Relaxed structures: I4/mcm Fe2B(101) on P4/mmm BaNb4O6(100)

4 cells of Fe2B(101) on 2 of BaNb4O6(100), with [1-1-1] along [010]; the film is strained by +1.8% and +0.2% in the plane and −1.1% along its normal. The learned potential PET-MAD placed the film on the substrate, for up to three pairs of terminations. DFT then relaxed up to 6 Å on each side of the interface, with the rest of the substrate held and the rest of the film rigid, and the same atoms of each slab alone.

The interface (28 B, 6 Ba, 56 Fe, 24 Nb and 36 O atoms), relaxed in r2SCAN+rVV10:
150
Lattice="4.1809 0 0 0 16.3895 0 0 0 35.84" pbc="T T F"
O 4.175 4.096 6.638
O 4.175 12.291 6.638
O 2.091 2.006 6.719
O 2.084 6.192 6.713
O 2.091 10.201 6.719
O 2.084 14.386 6.713
Nb 2.089 4.103 6.774
Ba 4.179 8.192 6.815
Nb 2.089 12.298 6.774
Ba 4.179 16.387 6.815
O 2.09 0 8.685
Nb 2.091 2.102 8.727
Nb 4.176 4.097 8.693
Nb 2.088 6.092 8.73
O 2.09 8.194 8.685
Nb 2.091 10.297 8.727
Nb 4.176 12.292 8.693
Nb 2.088 14.287 8.73
O 4.18 1.991 8.804
O 4.177 6.208 8.802
O 4.18 10.185 8.804
O 4.177 14.402 8.802
Ba 4.179 -0.001 10.884
O 2.089 1.988 10.872
Nb 2.091 4.097 10.905
O 4.178 4.101 10.864
O 2.086 6.206 10.874
Ba 4.179 8.194 10.884
O 2.089 10.183 10.872
Nb 2.091 12.292 10.905
O 4.178 12.296 10.864
O 2.086 14.401 10.874
O 2.096 0.018 12.888
O 0.034 2.019 12.938
Nb 2.072 14.329 12.931
O 4.158 14.402 12.911
Nb 2.117 2.093 12.957
Nb 0.043 4.124 12.991
Nb 2.112 6.143 12.997
O 0.024 6.234 12.975
O 2.087 8.205 12.97
O 4.143 10.18 12.974
Nb 2.058 10.266 12.975
Nb 4.139 12.293 12.961
Ba 0.021 0.025 14.931
O 2.035 14.368 14.926
O 2.199 2.086 14.989
O 4.09 12.338 15.033
O 0.083 4.129 15.074
Nb 2.175 4.138 15.078
O 2.169 6.225 15.097
Ba 4.142 8.192 15.141
O 1.964 10.222 15.072
Nb 1.998 12.309 15.061
O 2.1 0.012 16.569
O 0.162 1.927 16.942
O 4.13 14.523 16.891
O 3.953 10.314 17.045
O 0.105 6.251 17.096
O 2.092 8.247 17.061
Nb 0.291 4.049 17.231
Nb 1.803 10.293 17.23
Nb 3.973 12.434 17.15
Nb 2.005 14.524 17.185
Nb 2.316 1.825 17.292
Nb 2.192 6.165 17.351
Fe 0.171 0.066 19
Fe 2.236 8.308 18.994
Fe 1.407 12.433 19.037
Fe 3.11 4.162 19.104
Fe 0.098 6.656 19.292
B 2.265 0.607 19.389
B 1.101 4.705 19.352
Fe 3.439 10.748 19.366
B 3.461 12.932 19.422
Fe 1.122 2.576 19.495
B 0.176 8.766 19.461
Fe 2.278 14.866 19.602
Fe 2.187 6.154 20.531
Fe 1.284 10.237 20.536
Fe 3.23 2.056 20.59
Fe 0.217 14.358 20.622
B 1.157 8.025 20.846
B 2.118 3.952 20.895
B 0.225 12.142 20.851
B 3.253 16.268 20.856
Fe 1.147 0.396 21.163
Fe 0.05 4.487 21.186
Fe 3.251 8.569 21.164
Fe 2.32 12.675 21.198
Fe 1.17 2.577 22.216
Fe 0.141 6.67 22.192
Fe 3.342 10.748 22.197
Fe 2.284 14.876 22.222
B 3.274 3.094 22.506
B 2.242 7.193 22.486
B 1.249 11.289 22.478
B 0.195 15.389 22.529
Fe 2.23 5.032 22.738
Fe 1.218 9.119 22.733
Fe 3.295 0.922 22.751
Fe 0.202 13.2 22.757
Fe 1.216 0.379 23.835
Fe 0.155 4.47 23.832
Fe 3.308 8.564 23.826
Fe 2.279 12.659 23.837
B 0.168 2.281 24.099
B 3.304 6.378 24.099
B 2.259 10.476 24.099
B 1.214 14.573 24.099
Fe 2.263 2.822 24.365
Fe 1.217 6.919 24.365
Fe 0.172 11.017 24.365
Fe 3.308 15.114 24.365
Fe 3.323 0.902 25.438
Fe 2.278 5 25.438
Fe 1.233 9.097 25.438
Fe 0.188 13.195 25.438
B 1.237 1.444 25.705
B 0.192 5.541 25.705
B 3.327 9.638 25.705
B 2.282 13.736 25.705
Fe 0.198 3.353 25.971
Fe 3.333 7.45 25.971
Fe 2.288 11.548 25.971
Fe 1.243 15.645 25.971
Fe 2.299 2.793 27.045
Fe 1.254 6.891 27.045
Fe 0.209 10.988 27.045
Fe 3.344 15.086 27.045
B 2.305 0.606 27.311
B 1.26 4.703 27.311
B 0.215 8.8 27.311
B 3.351 12.898 27.311
Fe 0.219 1.147 27.578
Fe 3.354 5.244 27.578
Fe 2.309 9.341 27.578
Fe 1.264 13.439 27.578
Fe 0.234 3.325 28.651
Fe 3.37 7.422 28.651
Fe 2.325 11.519 28.651
Fe 1.279 15.617 28.651
B 2.329 3.865 28.918
B 1.283 7.963 28.918
B 0.238 12.06 28.918
B 3.374 16.157 28.918
Fe 2.335 1.678 29.184
Fe 1.289 5.775 29.184
Fe 0.244 9.872 29.184
Fe 3.38 13.97 29.184

The strained slab of I4/mcm Fe2B(101) alone (28 B and 56 Fe atoms), relaxed in r2SCAN+rVV10:
84
Lattice="4.1809 0 0 0 16.3895 0 0 0 24" pbc="T T F"
Fe 0.216 0.171 6.954
Fe 3.351 4.268 6.954
Fe 2.306 8.365 6.954
Fe 1.261 12.463 6.954
B 2.311 0.634 7.308
B 1.266 4.731 7.308
B 0.22 8.829 7.308
B 3.356 12.926 7.308
Fe 1.241 2.619 7.371
Fe 0.196 6.717 7.371
Fe 3.331 10.814 7.371
Fe 2.286 14.912 7.371
Fe 3.314 2.084 8.46
Fe 2.268 6.182 8.46
Fe 1.223 10.279 8.46
Fe 0.178 14.377 8.46
B 2.216 3.974 8.769
B 1.171 8.071 8.769
B 0.126 12.169 8.769
B 3.261 16.266 8.769
Fe 1.176 0.406 9.078
Fe 0.131 4.503 9.078
Fe 3.267 8.601 9.078
Fe 2.221 12.698 9.078
Fe 1.233 2.583 10.11
Fe 0.188 6.68 10.11
Fe 3.323 10.777 10.11
Fe 2.278 14.875 10.11
B 3.328 3.106 10.399
B 2.283 7.203 10.399
B 1.238 11.301 10.399
B 0.193 15.398 10.399
Fe 3.324 0.935 10.65
Fe 2.279 5.032 10.65
Fe 1.233 9.13 10.65
Fe 0.188 13.227 10.65
Fe 1.243 0.378 11.732
Fe 0.198 4.476 11.732
Fe 3.334 8.573 11.732
Fe 2.288 12.67 11.732
B 0.199 2.288 12
B 3.334 6.385 12
B 2.289 10.483 12
B 1.244 14.58 12
Fe 2.293 2.829 12.267
Fe 1.248 6.926 12.267
Fe 0.202 11.024 12.267
Fe 3.338 15.121 12.267
Fe 3.354 0.909 13.34
Fe 2.308 5.007 13.34
Fe 1.263 9.104 13.34
Fe 0.218 13.201 13.34
B 1.267 1.45 13.606
B 0.222 5.548 13.606
B 3.357 9.645 13.606
B 2.312 13.742 13.606
Fe 0.228 3.36 13.873
Fe 3.364 7.457 13.873
Fe 2.318 11.555 13.873
Fe 1.273 15.652 13.873
Fe 2.329 2.8 14.946
Fe 1.284 6.898 14.946
Fe 0.239 10.995 14.946
Fe 3.375 15.092 14.946
B 2.335 0.613 15.213
B 1.29 4.71 15.213
B 0.245 8.807 15.213
B 3.381 12.905 15.213
Fe 0.249 1.154 15.479
Fe 3.385 5.251 15.479
Fe 2.339 9.348 15.479
Fe 1.294 13.446 15.479
Fe 0.264 3.331 16.552
Fe 3.4 7.429 16.552
Fe 2.355 11.526 16.552
Fe 1.31 15.623 16.552
B 2.359 3.872 16.819
B 1.313 7.97 16.819
B 0.268 12.067 16.819
B 3.404 16.164 16.819
Fe 2.365 1.685 17.086
Fe 1.319 5.782 17.086
Fe 0.274 9.879 17.086
Fe 3.41 13.977 17.086
